Relaxed structures: P42/nmc ZrO2(001) on R-3 SbI3(10-11)

4 cells of ZrO2(001) on 1 of SbI3(10-11), with [010] along [1-210]; the film is strained by +3.3% and +0.7% in the plane and −0.6% along its normal. The learned potential PET-MAD placed the film on the substrate, for up to three pairs of terminations. DFT then relaxed up to 6 Å on each side of the interface, with the rest of the substrate held and the rest of the film rigid, and the same atoms of each slab alone.

The interface (18 I, 56 O, 6 Sb and 28 Zr atoms), relaxed in r2SCAN+rVV10:
108
Lattice="7.4315 0 0 -3.7157 7.2386 0 0 0 50.4" pbc="T T F"
I 2.483 4.489 7.128
I 4.872 1.205 8.199
Sb 3.454 6.519 8.72
I -1.313 5.066 9.292
I 1.197 1.866 10.327
Sb 3.475 0.235 10.725
I 2.492 5.694 11.213
I 4.919 2.458 12.32
I -1.203 6.297 13.328
I 1.276 3.093 14.366
Sb 3.716 1.423 14.864
I 2.479 6.952 15.439
I 4.952 3.711 16.357
Sb 0 2.001 16.931
I 2.44 0.331 17.429
I 1.203 4.366 18.467
I 6.276 0.943 19.474
I 4.857 4.772 20.497
Sb 0.062 3.281 20.989
I 2.449 1.597 21.438
I 1.348 5.599 22.555
Sb 3.777 3.916 23.268
I 6.088 2.012 23.475
I -2.134 6.166 24.043
O 3.474 3.911 25.573
O 3.658 0.512 25.695
O 0.024 4.125 25.731
O 7.165 0.492 25.904
Zr -0.152 2.378 26.648
Zr -0.147 5.923 26.593
Zr 3.573 2.2 26.708
Zr 3.601 5.931 26.663
O 1.691 2.171 27.537
O -1.971 5.809 27.541
O 1.705 5.833 27.482
O 5.445 2.257 27.554
O 3.603 0.385 28.297
O -0.121 3.945 28.334
O 3.587 3.995 28.274
O 7.324 0.201 28.408
Zr 1.716 0.304 29.233
Zr 5.422 0.31 29.212
Zr 1.7 3.936 29.208
Zr 5.403 3.939 29.206
O 2.037 2.135 30.172
O 5.748 2.129 30.174
O -1.663 5.742 30.188
O 2.014 5.747 30.17
O 0.457 0.318 31
O 4.151 0.321 30.978
O 0.448 3.936 30.987
O 4.145 3.94 30.97
Zr 0.782 2.128 31.958
Zr 4.498 2.128 31.958
Zr -2.933 5.747 31.958
Zr 0.782 5.747 31.958
O -1.075 2.127 32.963
O 2.64 2.127 32.963
O -1.075 5.747 32.963
O 2.64 5.747 32.963
O 0.783 0.319 33.518
O 4.499 0.319 33.518
O 0.783 3.938 33.518
O 4.499 3.938 33.518
Zr 2.64 0.316 34.525
Zr 6.356 0.316 34.525
Zr -1.075 3.935 34.525
Zr 2.64 3.935 34.525
O -1.077 2.126 35.558
O 2.639 2.126 35.558
O -1.077 5.745 35.558
O 2.639 5.745 35.558
O 0.779 0.317 36.096
O 4.495 0.317 36.096
O 0.779 3.937 36.096
O 4.495 3.937 36.096
Zr 0.782 2.128 37.13
Zr 4.498 2.128 37.13
Zr -2.933 5.747 37.13
Zr 0.782 5.747 37.13
O -1.076 2.131 38.094
O 2.64 2.131 38.094
O -1.076 5.75 38.094
O 2.64 5.75 38.094
O 0.783 0.317 38.745
O 4.499 0.317 38.745
O 0.783 3.937 38.745
O 4.499 3.937 38.745
Zr 2.637 0.311 39.706
Zr 6.353 0.311 39.706
Zr -1.079 3.93 39.706
Zr 2.637 3.93 39.706
O -1.056 2.123 40.664
O 2.66 2.123 40.664
O -1.056 5.742 40.664
O 2.66 5.742 40.664
O 0.817 0.312 41.442
O 4.533 0.312 41.442
O 0.817 3.931 41.442
O 4.533 3.931 41.442
Zr 0.821 2.122 42.36
Zr 4.536 2.122 42.36
Zr -2.895 5.741 42.36
Zr 0.821 5.741 42.36
O -1.039 2.125 43.253
O 2.677 2.125 43.253
O -1.039 5.744 43.253
O 2.677 5.744 43.253

The slab of R-3 SbI3(10-11) alone (18 I and 6 Sb atoms), relaxed in r2SCAN+rVV10:
24
Lattice="7.4315 0 0 -3.7157 7.2386 0 0 0 30.72" pbc="T T F"
I 2.483 4.489 6.597
I 4.872 1.205 7.668
Sb 3.454 6.519 8.189
I -1.313 5.066 8.761
I 1.197 1.866 9.796
Sb 3.475 0.235 10.195
I 2.492 5.694 10.682
I 4.919 2.458 11.79
I -1.203 6.297 12.798
I 1.276 3.093 13.835
Sb 3.716 1.423 14.334
I 2.479 6.952 14.908
I 4.952 3.711 15.826
Sb 0 2.001 16.4
I 2.44 0.331 16.898
I 1.203 4.366 17.936
I 6.228 0.969 18.928
I -2.506 4.98 20.061
Sb 0.219 3.207 20.516
I 2.499 1.58 20.955
I 1.294 5.618 21.955
Sb 3.96 4.158 22.558
I 6.25 2.249 23.07
I -2.489 6.218 24.11

The strained slab of P42/nmc ZrO2(001) alone (56 O and 28 Zr atoms), relaxed in r2SCAN+rVV10:
84
Lattice="7.4315 0 0 -3.7157 7.2386 0 0 0 30.72" pbc="T T F"
O -0.189 0.399 6.6
O 3.526 0.399 6.6
O -0.19 4.018 6.6
O 3.526 4.018 6.601
Zr -0.185 2.229 7.526
Zr 3.531 2.229 7.526
Zr -0.185 5.848 7.526
Zr 3.531 5.848 7.527
O 1.675 2.173 8.39
O 5.391 2.173 8.39
O -2.041 5.792 8.39
O 1.675 5.792 8.39
O -0.161 0.316 9.206
O 3.555 0.317 9.206
O -0.161 3.936 9.205
O 3.555 3.936 9.205
Zr 1.66 0.308 10.089
Zr 5.376 0.308 10.089
Zr 1.66 3.927 10.089
Zr 5.376 3.927 10.088
O 2.009 2.12 11.042
O 5.724 2.12 11.042
O -1.707 5.74 11.042
O 2.008 5.74 11.042
O 0.438 0.309 11.876
O 4.154 0.309 11.876
O 0.438 3.928 11.876
O 4.154 3.928 11.876
Zr 0.801 2.117 12.846
Zr 4.517 2.117 12.846
Zr -2.915 5.736 12.846
Zr 0.801 5.736 12.846
O -1.057 2.116 13.851
O 2.659 2.116 13.851
O -1.057 5.736 13.851
O 2.659 5.736 13.851
O 0.802 0.308 14.406
O 4.517 0.308 14.406
O 0.802 3.927 14.406
O 4.517 3.927 14.406
Zr 2.659 0.305 15.412
Zr 6.374 0.305 15.412
Zr -1.057 3.924 15.412
Zr 2.659 3.924 15.412
O -1.058 2.115 16.446
O 2.657 2.115 16.446
O -1.058 5.734 16.446
O 2.657 5.734 16.446
O 0.798 0.307 16.984
O 4.513 0.307 16.984
O 0.798 3.926 16.984
O 4.513 3.926 16.984
Zr 0.801 2.117 18.018
Zr 4.517 2.117 18.018
Zr -2.915 5.736 18.018
Zr 0.801 5.736 18.018
O -1.057 2.12 18.982
O 2.659 2.12 18.982
O -1.057 5.739 18.982
O 2.658 5.739 18.982
O 0.801 0.307 19.633
O 4.517 0.307 19.633
O 0.801 3.926 19.633
O 4.517 3.926 19.633
Zr 2.656 0.3 20.593
Zr 6.371 0.3 20.593
Zr -1.06 3.92 20.593
Zr 2.656 3.92 20.593
O -1.037 2.112 21.551
O 2.679 2.112 21.551
O -1.037 5.731 21.551
O 2.679 5.731 21.551
O 0.836 0.301 22.33
O 4.551 0.301 22.33
O 0.836 3.92 22.33
O 4.551 3.92 22.33
Zr 0.839 2.111 23.247
Zr 4.555 2.111 23.247
Zr -2.877 5.73 23.247
Zr 0.839 5.73 23.247
O -1.02 2.114 24.14
O 2.695 2.114 24.14
O -1.02 5.734 24.14
O 2.695 5.734 24.14

The interface (18 I, 56 O, 6 Sb and 28 Zr atoms), relaxed in r2SCAN+rVV10:
108
Lattice="7.4315 0 0 -3.7157 7.2386 0 0 0 51.2" pbc="T T F"
I 1.231 0.634 6.899
I 5.016 1.2 8.967
Sb -3.526 7 9.29
I -1.143 5.059 9.992
I 1.198 1.8 10.913
Sb 0.161 7.197 11.559
I 2.444 5.616 12.098
I 4.919 2.458 13.074
I -1.203 6.297 14.082
I 1.276 3.093 15.12
Sb 3.716 1.423 15.618
I 2.479 6.952 16.192
I 4.952 3.711 17.111
Sb 0 2.001 17.685
I 2.44 0.331 18.183
I 1.203 4.366 19.221
I 6.419 0.808 20.19
I 3.057 1.807 21.665
Sb 0.232 3.186 21.794
I -2.069 4.958 21.941
I 1.489 4.86 23.863
I 6.399 1.321 24.13
Sb 3.955 2.899 24.239
I 2.508 0.599 25.072
O 4.345 2.864 26.646
O 0.633 2.794 26.786
O -3.172 6.297 26.758
O 0.829 6.306 26.84
Zr 0.656 0.946 27.622
Zr 4.337 0.885 27.646
Zr 0.663 4.521 27.747
Zr 4.348 4.597 27.749
O 6.215 0.998 28.47
O 2.49 0.941 28.559
O -1.211 4.604 28.578
O 2.503 4.551 28.649
O 4.34 2.744 29.308
O 0.625 2.768 29.372
O -3.103 6.397 29.35
O 0.619 6.458 29.38
Zr -1.204 2.749 30.236
Zr 2.531 2.755 30.243
Zr -1.207 6.386 30.254
Zr 2.513 6.36 30.253
O 5.917 0.941 31.188
O 2.18 0.953 31.217
O -1.529 4.565 31.202
O 2.176 4.559 31.232
O 0.046 2.752 32.018
O 3.798 2.752 31.999
O 0.059 6.376 32.017
O 3.782 6.369 32.012
Zr -0.272 0.943 32.988
Zr 3.444 0.943 32.988
Zr -0.272 4.562 32.988
Zr 3.444 4.562 32.988
O 1.587 0.942 33.992
O 5.302 0.942 33.992
O -2.129 4.561 33.992
O 1.587 4.561 33.992
O -0.271 2.753 34.548
O 3.445 2.753 34.548
O -0.271 6.372 34.548
O 3.445 6.372 34.548
Zr 1.586 2.75 35.554
Zr 5.302 2.75 35.554
Zr -2.129 6.369 35.554
Zr 1.586 6.369 35.554
O 1.585 0.94 36.588
O 5.301 0.94 36.588
O -2.131 4.56 36.588
O 1.585 4.56 36.588
O -0.275 2.751 37.126
O 3.441 2.751 37.126
O -0.275 6.371 37.126
O 3.441 6.371 37.126
Zr -0.272 0.943 38.16
Zr 3.444 0.943 38.16
Zr -0.272 4.562 38.16
Zr 3.444 4.562 38.16
O 1.586 0.945 39.124
O 5.302 0.945 39.124
O -2.13 4.565 39.124
O 1.586 4.565 39.124
O -0.271 2.751 39.775
O 3.445 2.751 39.775
O -0.271 6.371 39.775
O 3.445 6.371 39.775
Zr 1.583 2.745 40.735
Zr 5.299 2.745 40.735
Zr -2.133 6.364 40.735
Zr 1.583 6.364 40.735
O 1.606 0.937 41.693
O 5.322 0.937 41.693
O -2.11 4.557 41.693
O 1.606 4.557 41.693
O -0.237 2.746 42.472
O 3.479 2.746 42.472
O -0.237 6.365 42.472
O 3.479 6.365 42.472
Zr -0.234 0.936 43.389
Zr 3.482 0.936 43.389
Zr -0.233 4.556 43.389
Zr 3.482 4.556 43.389
O 1.623 0.94 44.282
O 5.339 0.94 44.282
O -2.093 4.559 44.282
O 1.623 4.559 44.282

The slab of R-3 SbI3(10-11) alone (18 I and 6 Sb atoms), relaxed in r2SCAN+rVV10:
24
Lattice="7.4315 0 0 -3.7157 7.2386 0 0 0 33.6" pbc="T T F"
I 1.231 0.634 7.049
I 5.016 1.2 9.117
Sb -3.526 7 9.441
I -1.143 5.059 10.142
I 1.198 1.8 11.063
Sb 0.161 7.197 11.709
I 2.444 5.616 12.248
I 4.919 2.458 13.224
I -1.203 6.297 14.232
I 1.276 3.093 15.27
Sb 3.716 1.423 15.768
I 2.479 6.952 16.343
I 4.952 3.711 17.261
Sb 0 2.001 17.835
I 2.44 0.331 18.333
I 1.203 4.366 19.371
I 6.208 0.963 20.372
I -2.467 5.03 21.36
Sb -0.168 3.446 21.873
I 2.502 1.613 22.546
I 1.142 5.591 23.448
Sb 3.521 3.656 24.159
I 6.111 2.213 24.483
I 2.482 2.771 26.547
